Relaxed structures: SrTiO3/BaTiO3 on KNbO3(001)

Each layer is strained to the substrate's lattice, and an alloy is one ordered cell. In a superlattice, the layers' middles were held while the interfaces relaxed.

A superlattice of the two layers (Ba11O72Sr13Ti24), relaxed in r2SCAN:
120
Lattice="5.652 0 0 0 5.652 0 0 0 46.984" pbc="T T T"
Ti 5.525 0 -0.002
O 0.034 0 2.002
Ba 2.779 0 1.994
O 2.841 2.826 1.997
Ba 5.607 2.826 1.995
Ti 5.539 0 3.991
O 1.465 1.437 3.997
O 4.291 1.39 3.991
Ti 2.711 2.826 3.993
O 1.465 4.215 3.997
O 4.291 4.262 3.991
O 0.013 0 5.995
Ba 2.806 0 6
O 2.841 2.826 5.995
Ba 5.632 2.826 6
Ti 0 0 7.985
O 1.413 1.413 7.985
O 4.239 1.413 7.985
Ti 2.826 2.826 7.985
O 1.413 4.239 7.985
O 4.239 4.239 7.985
O 0 0 9.981
Ba 2.826 0 9.981
Ba 0 2.826 9.981
O 2.826 2.826 9.981
Ti 0 0 11.977
O 1.413 1.413 11.977
O 4.239 1.413 11.977
Ti 2.826 2.826 11.977
O 1.413 4.239 11.977
O 4.239 4.239 11.977
O 0 0 13.973
Ba 2.826 0 13.973
Ba 0 2.826 13.973
O 2.826 2.826 13.973
Ti 0.108 0 15.977
O 1.357 1.392 15.974
O 4.185 1.435 15.977
Ti 2.933 2.826 15.978
O 4.185 4.217 15.977
O 1.357 4.26 15.974
Ba 2.866 0 17.975
O 5.628 0 17.972
Ba 0.039 2.826 17.972
O 2.792 2.826 17.968
Ti 0.118 0 19.973
O 1.374 1.379 19.992
O 4.175 1.425 19.977
Ti 2.94 2.826 19.972
O 4.175 4.227 19.977
O 1.374 4.273 19.992
Sr 2.92 0 21.931
O 5.561 0 21.926
Ba 0.044 2.826 21.935
O 2.812 2.826 21.93
Ti 0.137 0 23.888
O 1.385 1.38 23.874
O 4.183 1.424 23.937
Ti 2.942 2.826 23.894
O 4.183 4.228 23.937
O 1.385 4.272 23.874
O 0.006 0 25.815
Sr 2.923 0 25.804
Sr 0.092 2.826 25.829
O 2.684 2.826 25.809
Ti 0.12 0 27.743
O 4.196 1.431 27.666
Ti 2.956 2.826 27.728
O 4.196 4.221 27.666
O 1.367 1.398 27.81
O 1.367 4.254 27.81
Sr 2.872 0 29.669
O 5.491 0 29.661
Sr 0.04 2.826 29.676
O 2.923 2.826 29.663
O 1.413 1.413 31.483
O 1.413 4.239 31.483
Ti 0 0 31.583
Ti 2.826 2.826 31.583
O 4.239 1.413 31.683
O 4.239 4.239 31.683
O 0.148 0 33.508
Sr 2.821 0 33.508
Sr 0.005 2.826 33.508
O 2.678 2.826 33.508
O 4.239 1.413 35.333
O 4.239 4.239 35.333
Ti 0 0 35.433
Ti 2.826 2.826 35.433
O 1.413 1.413 35.533
O 1.413 4.239 35.533
Sr 2.831 0 37.358
O 5.504 0 37.358
O 2.974 2.826 37.358
Sr 5.647 2.826 37.358
O 1.455 1.427 39.2
O 1.455 4.225 39.2
Ti 5.528 0 39.295
Ti 2.71 2.826 39.279
O 4.28 1.397 39.37
O 4.28 4.255 39.37
O 0.157 0 41.213
Sr 2.734 0 41.208
O 2.791 2.826 41.208
Sr 5.554 2.826 41.213
Ti 5.528 0 43.129
O 4.284 1.395 43.082
Ti 2.69 2.826 43.14
O 4.284 4.257 43.082
O 1.456 1.431 43.185
O 1.456 4.222 43.185
O 0.02 0 45.058
Sr 2.732 0 45.06
O 2.944 2.826 45.063
Sr 5.557 2.826 45.056
O 1.46 1.435 46.933
O 1.46 4.217 46.933
O 4.286 1.391 46.972
Ti 2.707 2.826 46.979
O 4.286 4.26 46.972
